Relaxed structures from a DFT study of these cases:
- an O vacancy with added 2 F near the interface of SiO2 on the polar faces of 4H-SiC
- an O vacancy near the interface of SiO2 on the polar faces of 4H-SiC

They can include metastable forms and reference structures, such as a clean host or a free molecule. Learned potentials proposed many of the starting structures, and made any amorphous part.

A periodic cell (C91F2H8O62Si120), relaxed in r2SCAN:
283
Lattice="11.0972 0 0 -0.4268 11.089 0 -0.8096 0.6209 25.9901" pbc="T T T"
C 4.054 4.611 0.501
C 4.922 1.615 0.645
C 3.168 7.604 0.628
C 7.958 1.016 0.727
C 0.967 5.28 0.723
C 6.154 6.837 0.692
C 8.276 8.995 0.701
C 10.846 0.086 0.756
C 1.882 2.358 0.756
C 10.011 3.027 0.778
C 7.03 3.865 0.768
C 9.176 6.04 0.824
C 0.181 8.263 0.801
C 5.3 9.792 0.781
C 2.312 10.536 0.758
Si 3.62 2.875 1.234
Si 2.75 5.83 1.166
Si 6.592 2.149 1.337
Si 5.735 5.104 1.285
Si 4.876 8.06 1.329
Si 1.893 8.794 1.342
Si 7.032 10.294 1.261
Si 1.455 0.637 1.375
Si 0.603 3.555 1.377
Si 8.734 4.289 1.388
Si -0.228 6.561 1.434
Si 7.849 7.293 1.353
Si 9.982 9.473 1.373
Si 4.03 11.019 1.358
Si 9.631 1.339 1.486
C 2.755 5.818 3.121
C 6.598 2.124 3.227
C 3.623 2.873 3.16
C 5.732 5.085 3.187
C 7.878 7.292 3.233
C 4.883 8.045 3.212
C 1.91 8.779 3.229
C 7.039 10.285 3.184
C 4.039 11.011 3.237
C 1.473 0.643 3.255
C 9.607 1.361 3.322
C 0.623 3.583 3.256
C 8.739 4.327 3.259
C -0.216 6.545 3.286
C 10.006 9.494 3.254
Si 5.315 3.36 3.836
Si 2.346 4.1 3.817
Si 7.442 5.566 3.849
Si 4.455 6.314 3.818
Si 1.504 7.046 3.848
Si 6.597 8.545 3.832
Si 6.177 0.403 3.853
Si 3.19 1.153 3.852
Si 0.216 1.869 3.914
Si 8.303 2.604 3.884
Si 10.451 4.816 3.887
Si 9.588 7.777 3.883
Si 3.613 9.281 3.861
Si 0.626 10 3.875
Si 8.732 10.724 3.891
C 6.182 0.39 5.747
C 5.325 3.354 5.738
C 2.356 4.099 5.73
C 7.453 5.566 5.739
C 4.467 6.316 5.724
C 1.508 7.047 5.745
C 6.602 8.538 5.731
C 3.197 1.146 5.756
C 0.215 1.869 5.789
C 8.309 2.603 5.764
C 10.456 4.821 5.765
C 9.598 7.779 5.764
C 3.622 9.277 5.756
C 0.637 10.003 5.769
C 8.737 10.726 5.771
Si 1.497 0.641 6.401
Si 9.593 1.367 6.379
Si 6.598 2.111 6.373
Si 3.627 2.866 6.384
Si 0.654 3.601 6.378
Si 8.741 4.332 6.367
Si 5.742 5.084 6.357
Si 2.777 5.817 6.38
Si -0.202 6.55 6.367
Si 7.878 7.297 6.355
Si 4.899 8.04 6.368
Si 1.924 8.773 6.388
Si 10.027 9.504 6.39
Si 7.028 10.25 6.389
Si 4.051 11 6.387
C 9.599 1.363 8.25
C 8.751 4.33 8.243
C 5.745 5.086 8.242
C -0.19 6.554 8.242
C 7.882 7.3 8.228
C 1.504 0.642 8.293
C 6.599 2.103 8.257
C 3.634 2.859 8.286
C 0.666 3.6 8.256
C 2.781 5.815 8.28
C 4.907 8.037 8.264
C 1.933 8.773 8.28
C 10.038 9.507 8.271
C 7.035 10.251 8.28
C 4.056 10.996 8.285
Si 10.06 3.079 8.845
Si 7.013 3.834 8.835
Si 9.186 6.085 8.822
Si 7.895 0.893 8.904
Si 4.902 1.625 8.943
Si 1.932 2.374 8.927
Si 4.055 4.582 8.922
Si 1.075 5.318 8.91
Si 6.185 6.805 8.888
Si 3.212 7.539 8.919
Si 0.226 8.272 8.897
Si 8.325 9.012 8.884
Si 5.327 9.757 8.92
Si 2.36 10.498 8.926
Si -0.641 11.237 8.902
C 10.075 3.066 10.704
C 7.01 3.829 10.687
C 9.193 6.089 10.67
C 7.9 0.896 10.807
C 1.934 2.381 10.835
C 4.064 4.582 10.832
C 1.08 5.312 10.819
C 6.193 6.805 10.787
C 3.222 7.54 10.827
C 0.234 8.264 10.786
C 8.339 9.003 10.765
C 5.335 9.756 10.826
C 2.367 10.501 10.826
C -0.639 11.242 10.792
C 4.905 1.625 10.88
Si 8.76 4.327 11.103
Si 1.498 0.648 11.418
Si 9.609 1.394 11.436
Si 6.632 2.146 11.442
Si 5.796 5.071 11.401
Si -0.225 6.532 11.397
Si 7.915 7.268 11.383
Si 1.932 8.773 11.433
Si 10.051 9.505 11.383
Si 7.067 10.233 11.39
Si 3.624 2.876 11.517
Si 0.627 3.591 11.455
Si 2.791 5.816 11.463
Si 4.928 8.033 11.474
Si 4.066 10.976 11.515
C 8.77 4.314 12.828
C 10.066 9.509 13.244
C 7.096 10.21 13.24
C 1.503 0.649 13.273
C 5.841 5.062 13.286
C -0.246 6.501 13.299
C 7.939 7.234 13.28
C 1.924 8.777 13.312
C 9.601 1.415 13.397
C 6.649 2.17 13.373
C 0.586 3.592 13.406
C 2.811 5.834 13.371
C 4.951 8.031 13.424
C 3.606 2.901 13.489
C 4.096 10.972 13.506
Si 7.667 5.408 13.806
Si 6.329 0.396 13.9
Si 8.389 2.85 13.874
Si 10.228 4.764 13.855
Si 1.454 7.051 13.906
Si 9.634 7.776 13.85
Si 6.709 8.495 13.945
Si 0.649 10.016 13.894
Si 8.787 10.726 13.898
Si 3.171 1.138 14.015
Si 0.225 1.842 13.984
Si 5.372 3.398 13.987
Si 4.579 6.278 13.951
Si 2.257 4.175 14.052
Si 3.598 9.193 14.074
C 8.755 4.372 15.153
H 1.283 7.133 15.35
F 6.606 11.451 15.365
O 9.57 7.88 15.486
O 0.661 10.181 15.542
O 8.882 10.452 15.52
O 2.802 1.085 15.615
O 5.541 3.667 15.612
O 4.782 6.163 15.593
O 7.038 8.565 15.576
O 0.301 1.62 15.652
O 1.939 4.495 15.656
O 3.349 8.935 15.694
F 5.098 1.164 16.027
Si 8.545 8.982 16.118
Si 1.415 0.536 16.244
H 8.74 4.414 16.241
Si 5.135 4.903 16.567
H 10.136 1.796 16.998
Si 2.342 5.137 17.098
O 2.446 6.751 17.118
Si 3.016 8.271 17.156
Si 5.925 0.954 17.362
O 3.801 4.513 17.403
O 7.143 1.996 17.453
O 5.904 10.494 17.615
O 8.775 8.98 17.694
O 6.154 5.253 17.768
O 1.114 11.512 17.849
O 9.758 1.602 17.867
O 4.415 8.284 17.953
O 1.95 9.107 18.046
O 1.39 4.645 18.31
O 4.755 1.38 18.375
Si 8.412 2.252 18.433
Si 5.507 9.265 18.607
O 8.579 3.853 18.668
O 8.795 6.555 18.771
Si 8.314 8.093 18.959
O 6.712 8.275 19.018
Si 1.406 10.334 18.956
O 2.74 2.647 19.398
Si 5.691 5.15 19.36
Si 4.307 2.341 19.577
Si 8.518 5.182 19.596
O 5.203 3.652 19.717
Si 1.669 3.803 19.676
H 4.671 6.132 19.71
O 0.004 10.055 19.695
O 8.043 1.463 19.804
O 4.962 9.986 19.928
O 0.274 3.163 20.185
O 7.04 5.361 20.232
O 2.465 10.622 20.176
O 8.956 8.687 20.304
O 9.587 5.009 20.791
Si 3.956 10.875 20.806
O 4.549 1.405 20.87
O 2.278 4.725 20.887
Si 10.025 9.761 20.859
Si 8.573 1.206 21.307
O 9.223 11.081 21.345
Si -0.707 3.72 21.359
O 9.349 2.562 21.763
O 0.985 6.762 21.794
O -0.313 9.081 22.12
O 7.266 0.897 22.226
Si 1.547 5.298 22.217
O 4.489 10.53 22.307
O 0.286 4.288 22.537
Si 0.128 7.696 22.798
Si 5.568 11.462 23.109
O 9.911 6.838 23.238
O 2.476 5.508 23.528
O 5.176 1.514 23.871
O 8.825 4.447 24.099
O 1.096 7.955 24.077
O 4.074 3.681 24.205
O 9.766 2.01 24.311
O 5.053 5.967 24.299
O 3.915 8.154 24.267
O 6.662 8.222 24.267
O 2.398 10.114 24.342
O 8.699 10.349 24.329
O -0.01 11.199 24.333
O 2.578 1.581 24.376
O 6.155 10.632 24.351
Si 9.568 5.87 24.479
Si 3.649 5.158 24.601
Si 4.038 2.191 24.756
Si 5.306 7.489 24.812
Si 2.43 8.556 24.773
Si 7.313 9.636 24.841
Si 1.486 11.301 24.908
Si 9.624 11.599 24.882
Si 8.797 3.102 25.04
O 7.444 2.119 25.318
O -0.108 5.657 25.281
O 8.518 6.738 25.367
H 0.993 2.991 25.651
H 6.255 4.474 25.663
H -0.644 8.837 25.696
H 4.455 10.423 25.68

A periodic cell (C91F2H8O62Si120), relaxed in r2SCAN:
283
Lattice="11.0972 0 0 -0.4268 11.089 0 -0.8096 0.6209 25.9901" pbc="T T T"
C 4.071 4.636 0.49
C 4.947 1.632 0.629
C 3.179 7.628 0.622
C 7.973 1.046 0.73
C 0.983 5.303 0.728
C 6.167 6.864 0.697
C 8.285 9.03 0.699
C 10.866 0.099 0.787
C 1.893 2.379 0.758
C 10.019 3.055 0.797
C 7.042 3.892 0.777
C 9.193 6.07 0.812
C 0.192 8.287 0.806
C 5.318 9.816 0.773
C 2.331 10.56 0.758
Si 3.636 2.896 1.219
Si 2.765 5.853 1.164
Si 6.606 2.175 1.342
Si 5.746 5.13 1.287
Si 7.862 7.323 1.348
Si 4.887 8.086 1.327
Si 1.905 8.818 1.341
Si 7.045 10.324 1.264
Si 1.472 0.658 1.385
Si 0.615 3.579 1.382
Si 8.745 4.32 1.392
Si -0.216 6.584 1.436
Si 9.991 9.492 1.386
Si 4.047 11.043 1.353
Si 9.644 1.362 1.496
C 2.759 5.842 3.122
C 6.601 2.15 3.232
C 3.628 2.896 3.154
C 5.734 5.111 3.191
C 7.882 7.318 3.232
C 4.885 8.072 3.212
C 1.912 8.803 3.23
C 7.042 10.311 3.188
C 4.044 11.035 3.236
C 1.478 0.666 3.263
C 9.608 1.385 3.331
C 0.627 3.607 3.262
C 8.741 4.357 3.264
C -0.214 6.569 3.29
C 10.006 9.515 3.266
Si 5.316 3.385 3.837
Si 2.349 4.123 3.816
Si 4.455 6.34 3.819
Si 1.504 7.069 3.849
Si 6.598 8.57 3.833
Si 6.179 0.428 3.857
Si 3.194 1.177 3.853
Si 0.217 1.893 3.919
Si 8.304 2.631 3.888
Si 10.452 4.841 3.891
Si 7.443 5.593 3.852
Si 9.587 7.8 3.891
Si 3.614 9.306 3.861
Si 0.626 10.023 3.881
Si 8.732 10.748 3.898
C 5.317 3.378 5.741
C 2.349 4.122 5.732
C 7.445 5.593 5.745
C 4.458 6.341 5.726
C 1.498 7.07 5.747
C 6.594 8.563 5.735
C 6.175 0.414 5.752
C 3.19 1.17 5.758
C 0.206 1.893 5.795
C 8.301 2.628 5.769
C 10.448 4.846 5.771
C 9.588 7.802 5.773
C 3.612 9.301 5.758
C 0.626 10.025 5.776
C 8.728 10.751 5.78
Si 1.487 0.665 6.404
Si 9.583 1.392 6.387
Si 6.59 2.135 6.377
Si 3.618 2.89 6.386
Si 0.645 3.625 6.381
Si 8.731 4.358 6.372
Si 5.733 5.108 6.36
Si 2.767 5.84 6.382
Si -0.212 6.575 6.373
Si 7.868 7.324 6.364
Si 4.889 8.064 6.371
Si 1.912 8.794 6.39
Si 10.015 9.528 6.4
Si 7.019 10.274 6.396
Si 4.042 11.023 6.389
C 5.728 5.109 8.246
C 7.863 7.329 8.242
C 1.482 0.666 8.295
C 9.58 1.388 8.26
C 6.583 2.124 8.262
C 3.616 2.882 8.287
C 0.647 3.625 8.261
C 8.732 4.355 8.25
C 2.761 5.838 8.282
C -0.21 6.579 8.25
C 4.889 8.06 8.269
C 1.91 8.794 8.283
C 10.014 9.532 8.285
C 7.016 10.276 8.29
C 4.038 11.017 8.288
Si 6.993 3.857 8.84
Si 9.164 6.111 8.831
Si 7.876 0.915 8.917
Si 4.884 1.648 8.942
Si 1.912 2.397 8.927
Si 10.04 3.103 8.852
Si 4.035 4.605 8.922
Si 1.054 5.344 8.915
Si 6.165 6.828 8.895
Si 3.19 7.562 8.921
Si 0.2 8.298 8.907
Si 8.3 9.042 8.907
Si 5.31 9.78 8.926
Si 2.335 10.519 8.92
Si -0.661 11.262 8.913
C 10.048 3.09 10.713
C 6.982 3.848 10.691
C 9.16 6.115 10.68
C 7.877 0.919 10.829
C 1.907 2.404 10.833
C 4.036 4.604 10.832
C 1.048 5.34 10.826
C 6.164 6.825 10.796
C 3.191 7.562 10.828
C 0.194 8.292 10.8
C 8.298 9.039 10.803
C 5.309 9.777 10.834
C 2.33 10.519 10.811
C -0.667 11.269 10.808
C 4.879 1.645 10.874
Si 8.73 4.351 11.108
Si 1.475 0.669 11.417
Si 5.768 5.088 11.405
Si -0.262 6.558 11.408
Si 7.882 7.293 11.399
Si 1.897 8.795 11.429
Si 10.014 9.537 11.411
Si 7.023 10.272 11.44
Si 9.586 1.421 11.458
Si 6.604 2.166 11.45
Si 3.598 2.895 11.508
Si 0.6 3.616 11.457
Si 2.76 5.838 11.464
Si 4.897 8.052 11.475
Si 4.023 10.992 11.49
C 8.732 4.334 12.832
C 1.483 0.667 13.274
C 5.808 5.072 13.291
C -0.297 6.531 13.312
C 7.897 7.264 13.296
C 1.877 8.792 13.303
C 10.014 9.551 13.284
C 7.022 10.269 13.329
C 9.582 1.445 13.44
C 6.615 2.18 13.383
C 0.555 3.616 13.402
C 2.773 5.85 13.371
C 4.909 8.042 13.422
C 4.025 10.972 13.43
C 3.575 2.913 13.472
Si 7.63 5.431 13.813
Si 6.185 0.429 13.919
Si 8.354 2.875 13.89
Si 10.19 4.786 13.859
Si 4.542 6.285 13.947
Si 1.411 7.068 13.902
Si 9.586 7.812 13.883
Si 0.617 10.038 13.9
Si 8.728 10.771 13.946
Si 3.164 1.142 13.985
Si 0.23 1.865 13.989
Si 5.335 3.406 13.986
Si 2.229 4.184 14.044
Si 6.652 8.513 13.967
Si 3.549 9.2 14.062
C 8.714 4.403 15.158
H 1.231 7.157 15.341
F 6.174 0.508 15.519
O 9.511 7.957 15.518
O 0.674 10.205 15.547
O 2.973 1.013 15.621
O 0.456 1.652 15.645
O 5.459 3.604 15.624
O 4.749 6.136 15.58
O 6.963 8.546 15.595
O 8.712 10.519 15.577
O 1.931 4.453 15.654
O 3.303 8.914 15.678
Si 1.542 0.531 16.246
H 8.697 4.454 16.242
Si 8.44 9.015 16.157
Si 5.105 4.881 16.56
H 10.476 1.904 16.938
Si 2.296 5.113 17.096
O 2.308 6.726 17.07
Si 2.996 8.194 17.121
O 3.778 4.561 17.429
O 7.539 1.672 17.537
O 5.886 10.205 17.601
O 6.178 5.213 17.716
O 8.637 9.005 17.737
O 4.437 7.989 17.816
O 1.219 11.474 17.846
O 10.169 1.802 17.852
Si 6.399 0.665 18.071
O 4.954 1.408 18.069
O 2.043 9.075 18.092
O 1.359 4.6 18.312
Si 8.774 2.349 18.383
O 8.727 3.978 18.374
Si 5.427 8.985 18.593
O 8.9 6.598 18.812
Si 8.278 8.079 19.012
Si 1.408 10.286 18.968
O 6.662 8.084 19.114
O 2.831 2.637 19.213
Si 4.386 2.261 19.345
Si 5.795 5.05 19.322
Si 8.654 5.149 19.498
O 5.309 3.537 19.613
Si 1.755 3.748 19.646
O -0.05 9.995 19.6
F 6.357 11.472 19.604
H 4.793 6.011 19.768
O 4.617 9.629 19.819
O 8.58 1.91 19.906
O 7.174 5.215 20.15
O 0.434 3.05 20.262
O 8.881 8.741 20.343
O 2.345 10.593 20.276
O 4.559 1.272 20.601
O 9.707 4.875 20.688
Si 3.918 10.759 20.731
O 2.379 4.704 20.833
Si 10.03 9.761 20.838
Si 8.764 1.322 21.383
Si -0.555 3.68 21.397
O 9.294 11.102 21.36
O 1.075 6.785 21.743
O 9.596 2.556 22.034
O -0.272 9.063 22.066
O 7.366 1.031 22.186
Si 1.668 5.329 22.157
O 4.635 10.553 22.183
O 0.413 4.347 22.532
Si 0.188 7.689 22.754
Si 5.654 11.525 23.021
O 9.977 6.821 23.203
O 2.589 5.56 23.469
O 5.181 1.53 23.776
O 1.136 7.966 24.045
O 8.851 4.475 24.115
O 4.125 3.703 24.207
O 5.115 5.993 24.311
O 3.941 8.173 24.267
O 6.682 8.266 24.279
O 2.425 10.136 24.337
O 8.74 10.373 24.345
O 6.215 10.694 24.281
O 0.016 11.224 24.343
O 2.611 1.603 24.37
O 9.807 2.039 24.415
Si 9.609 5.895 24.472
Si 3.705 5.185 24.589
Si 4.083 2.202 24.726
Si 5.334 7.519 24.819
Si 2.453 8.575 24.764
Si 7.334 9.685 24.833
Si 1.515 11.326 24.907
Si 9.659 11.616 24.919
Si 8.806 3.138 25.064
O 7.434 2.173 25.32
O -0.074 5.682 25.285
O 8.565 6.78 25.355
H 0.994 3.006 25.653
H 6.267 4.5 25.673
H -0.642 8.862 25.701
H 4.479 10.451 25.67

A periodic cell (C91F2H8O62Si120, charge +1, net moment 1 μB), relaxed in r2SCAN:
283
Lattice="11.0972 0 0 -0.4268 11.089 0 -0.8096 0.6209 25.9901" pbc="T T T"
C 4.069 4.636 0.486
C 4.945 1.633 0.626
C 3.18 7.629 0.616
C 7.974 1.047 0.72
C 0.979 5.3 0.716
C 6.169 6.864 0.692
C 8.287 9.031 0.695
C 10.866 0.099 0.782
C 1.892 2.381 0.753
C 10.018 3.054 0.792
C 7.04 3.891 0.772
C 9.196 6.066 0.8
C 0.194 8.288 0.801
C 5.317 9.817 0.768
C 2.331 10.562 0.753
Si 3.635 2.899 1.215
Si 2.766 5.859 1.159
Si 6.6 2.176 1.337
Si 5.742 5.133 1.283
Si 7.859 7.33 1.345
Si 4.886 8.089 1.322
Si 1.907 8.822 1.336
Si 7.042 10.326 1.258
Si 4.045 11.046 1.349
Si 1.471 0.659 1.38
Si 0.61 3.577 1.38
Si 8.742 4.318 1.387
Si -0.216 6.592 1.436
Si 9.99 9.496 1.383
Si 9.644 1.362 1.492
C 2.758 5.841 3.118
C 6.602 2.148 3.227
C 3.628 2.896 3.151
C 5.734 5.11 3.187
C 7.884 7.317 3.228
C 4.886 8.071 3.208
C 1.913 8.804 3.227
C 7.043 10.311 3.183
C 4.045 11.035 3.232
C 1.478 0.666 3.26
C 9.608 1.385 3.328
C 0.626 3.607 3.258
C 8.741 4.357 3.259
C -0.214 6.569 3.285
C 10.007 9.515 3.262
Si 5.314 3.386 3.835
Si 2.348 4.124 3.815
Si 4.454 6.341 3.817
Si 1.506 7.073 3.848
Si 6.596 8.572 3.831
Si 6.177 0.428 3.856
Si 3.193 1.178 3.852
Si 0.217 1.894 3.918
Si 8.303 2.631 3.885
Si 10.45 4.842 3.889
Si 7.441 5.593 3.851
Si 9.586 7.803 3.891
Si 3.614 9.307 3.86
Si 0.626 10.025 3.88
Si 8.732 10.749 3.897
C 6.176 0.413 5.75
C 5.318 3.377 5.738
C 2.349 4.121 5.729
C 7.445 5.592 5.742
C 4.458 6.34 5.723
C 1.499 7.069 5.745
C 6.595 8.562 5.731
C 3.191 1.169 5.756
C 0.206 1.893 5.793
C 8.301 2.627 5.767
C 10.448 4.845 5.768
C 9.589 7.802 5.771
C 3.613 9.3 5.756
C 0.627 10.025 5.774
C 8.729 10.75 5.778
Si 1.488 0.663 6.404
Si 9.585 1.391 6.387
Si 6.591 2.133 6.377
Si 3.619 2.888 6.386
Si 0.645 3.624 6.382
Si 8.732 4.356 6.372
Si 5.734 5.106 6.36
Si 2.768 5.838 6.382
Si -0.21 6.573 6.374
Si 7.869 7.322 6.365
Si 4.89 8.062 6.371
Si 1.914 8.793 6.391
Si 10.017 9.526 6.401
Si 7.021 10.273 6.396
Si 4.043 11.021 6.39
C 8.732 4.354 8.248
C 5.727 5.109 8.244
C -0.21 6.579 8.249
C 7.863 7.329 8.24
C 1.482 0.666 8.294
C 9.579 1.387 8.259
C 6.582 2.123 8.26
C 3.616 2.882 8.286
C 0.646 3.625 8.26
C 2.761 5.838 8.28
C 4.888 8.06 8.267
C 1.91 8.793 8.282
C 10.014 9.532 8.284
C 7.016 10.275 8.289
C 4.038 11.017 8.287
Si 6.993 3.854 8.841
Si 9.165 6.11 8.833
Si 7.877 0.913 8.92
Si 4.885 1.646 8.945
Si 1.913 2.396 8.93
Si 10.041 3.102 8.855
Si 4.036 4.603 8.925
Si 1.055 5.342 8.918
Si 6.166 6.826 8.897
Si 3.192 7.56 8.924
Si 0.202 8.296 8.91
Si 8.301 9.04 8.91
Si 5.311 9.778 8.928
Si 2.337 10.518 8.922
Si -0.66 11.261 8.916
C 10.048 3.089 10.715
C 6.98 3.847 10.69
C 9.16 6.115 10.679
C 7.876 0.919 10.829
C 1.906 2.404 10.833
C 4.035 4.604 10.832
C 1.048 5.339 10.826
C 6.164 6.824 10.795
C 3.191 7.561 10.828
C 0.193 8.291 10.8
C 8.297 9.039 10.802
C 5.308 9.776 10.833
C 2.33 10.518 10.81
C -0.667 11.268 10.808
C 4.878 1.644 10.874
Si 8.726 4.353 11.111
Si 1.473 0.671 11.422
Si 5.765 5.089 11.409
Si -0.264 6.559 11.414
Si 7.88 7.294 11.404
Si 1.895 8.795 11.434
Si 10.012 9.537 11.416
Si 7.021 10.273 11.445
Si 9.584 1.421 11.466
Si 6.602 2.167 11.456
Si 3.596 2.896 11.515
Si 0.598 3.618 11.464
Si 2.759 5.839 11.47
Si 4.895 8.053 11.481
Si 4.021 10.992 11.496
C 8.735 4.33 12.834
C 1.483 0.666 13.275
C 5.81 5.071 13.291
C -0.297 6.53 13.314
C 7.898 7.262 13.297
C 1.877 8.791 13.304
C 10.014 9.55 13.286
C 7.022 10.268 13.329
C 9.583 1.443 13.441
C 6.615 2.179 13.384
C 0.555 3.615 13.403
C 2.774 5.849 13.373
C 4.91 8.041 13.422
C 4.025 10.971 13.43
C 3.575 2.912 13.473
Si 7.63 5.43 13.818
Si 6.184 0.428 13.923
Si 8.353 2.874 13.896
Si 10.189 4.786 13.865
Si 1.41 7.068 13.908
Si 9.586 7.812 13.889
Si 0.616 10.039 13.907
Si 3.163 1.141 13.991
Si 0.23 1.864 13.996
Si 5.334 3.406 13.993
Si 4.542 6.285 13.954
Si 6.651 8.513 13.972
Si 8.727 10.77 13.952
Si 2.228 4.185 14.051
Si 3.548 9.199 14.069
C 8.712 4.403 15.16
H 1.229 7.156 15.347
F 6.173 0.507 15.519
O 9.51 7.957 15.521
O 0.673 10.207 15.55
O 2.973 1.013 15.623
O 0.458 1.653 15.647
O 5.462 3.605 15.625
O 4.753 6.134 15.581
O 6.964 8.545 15.596
O 8.711 10.518 15.579
O 1.926 4.455 15.656
O 3.301 8.91 15.68
H 8.694 4.454 16.244
Si 8.44 9.015 16.165
Si 1.543 0.532 16.253
Si 5.106 4.88 16.567
H 10.477 1.908 16.953
Si 2.294 5.112 17.103
O 2.306 6.724 17.07
Si 2.995 8.192 17.129
O 3.776 4.558 17.427
O 7.542 1.668 17.539
O 5.888 10.203 17.603
O 6.178 5.213 17.72
O 8.637 9.008 17.743
O 4.439 7.987 17.816
O 10.169 1.798 17.865
O 1.221 11.476 17.85
Si 6.404 0.661 18.08
O 4.96 1.405 18.078
O 2.043 9.077 18.094
O 1.358 4.594 18.316
Si 8.771 2.352 18.385
O 8.728 3.982 18.364
Si 5.428 8.983 18.595
O 8.903 6.6 18.809
Si 8.278 8.077 19.017
Si 1.408 10.286 18.973
O 6.663 8.081 19.116
O 2.836 2.634 19.219
Si 5.798 5.05 19.33
Si 4.392 2.26 19.352
Si 8.657 5.149 19.493
O 5.311 3.538 19.618
Si 1.757 3.742 19.65
O -0.052 9.997 19.599
F 6.37 11.461 19.609
H 4.796 6.011 19.774
O 4.616 9.627 19.82
O 8.568 1.931 19.912
O 7.181 5.215 20.151
O 0.439 3.043 20.271
O 8.882 8.739 20.347
O 2.344 10.594 20.28
O 4.566 1.27 20.609
O 9.712 4.873 20.681
Si 3.918 10.757 20.732
O 2.379 4.704 20.835
Si 10.026 9.767 20.835
Si 8.76 1.329 21.382
Si -0.555 3.679 21.396
O 9.288 11.108 21.353
O 1.076 6.791 21.74
O 9.596 2.559 22.039
O -0.274 9.074 22.068
O 7.366 1.033 22.193
Si 1.663 5.332 22.153
O 4.633 10.547 22.186
O 0.406 4.355 22.535
Si 0.188 7.698 22.744
Si 5.653 11.523 23.015
O 9.975 6.828 23.198
O 2.583 5.565 23.47
O 5.182 1.525 23.78
O 1.132 7.971 24.043
O 8.846 4.478 24.115
O 4.127 3.705 24.205
O 5.116 5.991 24.311
O 3.943 8.174 24.263
O 6.69 8.26 24.279
O 2.431 10.14 24.335
O 8.742 10.37 24.343
O 6.213 10.691 24.28
O 0.017 11.22 24.34
O 2.607 1.609 24.368
O 9.808 2.039 24.416
Si 9.609 5.896 24.456
Si 3.704 5.187 24.578
Si 4.081 2.202 24.717
Si 5.335 7.519 24.809
Si 2.453 8.577 24.752
Si 7.334 9.685 24.824
Si 1.516 11.328 24.897
Si 9.66 11.614 24.91
Si 8.806 3.137 25.055
O 7.434 2.17 25.318
O -0.079 5.694 25.285
O 8.573 6.783 25.355
H 0.993 3.008 25.649
H 6.265 4.499 25.667
H -0.639 8.861 25.696
H 4.48 10.452 25.665
